Relaxed structures: Pm-3m CsCl(110) on P42/mnm GeO2(110)

3 cells of CsCl(110) on 4 of GeO2(110), with [1-10] along [001]; the film is strained by +1.4% and −0.6% in the plane and −0.3% along its normal. The learned potential PET-MAD placed the film on the substrate, for up to three pairs of terminations. DFT then relaxed up to 6 Å on each side of the interface, with the rest of the substrate held and the rest of the film rigid, and the same atoms of each slab alone.

The strained slab of Pm-3m CsCl(110) alone (21 Cl and 21 Cs atoms), relaxed in r2SCAN+rVV10:
42
Lattice="5.7505 0 0 0 12.4438 0 0 0 30.72" pbc="T T F"
Cs 1.442 2.048 6.68
Cl 4.312 4.121 6.699
Cs 1.447 6.191 6.692
Cl 4.311 8.268 6.699
Cs 1.444 10.338 6.674
Cl 4.312 12.419 6.696
Cs 4.324 2.038 9.566
Cl 1.447 4.117 9.555
Cs 4.32 6.191 9.565
Cl 1.444 8.271 9.554
Cs 4.32 10.337 9.567
Cl 1.445 12.414 9.563
Cs 1.45 2.042 12.487
Cl 4.325 4.116 12.487
Cs 1.45 6.19 12.487
Cl 4.325 8.264 12.487
Cs 1.45 10.338 12.487
Cl 4.325 12.412 12.487
Cs 4.325 2.042 15.372
Cl 1.45 4.116 15.372
Cs 4.325 6.19 15.372
Cl 1.45 8.264 15.372
Cs 4.325 10.338 15.372
Cl 1.45 12.412 15.372
Cs 1.45 2.042 18.257
Cl 4.325 4.116 18.257
Cs 1.45 6.19 18.257
Cl 4.325 8.264 18.257
Cs 1.45 10.338 18.257
Cl 4.325 12.412 18.257
Cs 4.333 2.046 21.164
Cl 1.452 4.115 21.18
Cs 4.333 6.194 21.164
Cl 1.452 8.263 21.18
Cs 4.333 10.342 21.164
Cl 1.452 12.411 21.18
Cs 1.447 2.042 24.046
Cl 4.316 4.115 24.028
Cs 1.447 6.19 24.046
Cl 4.316 8.263 24.028
Cs 1.447 10.338 24.046
Cl 4.316 12.411 24.028
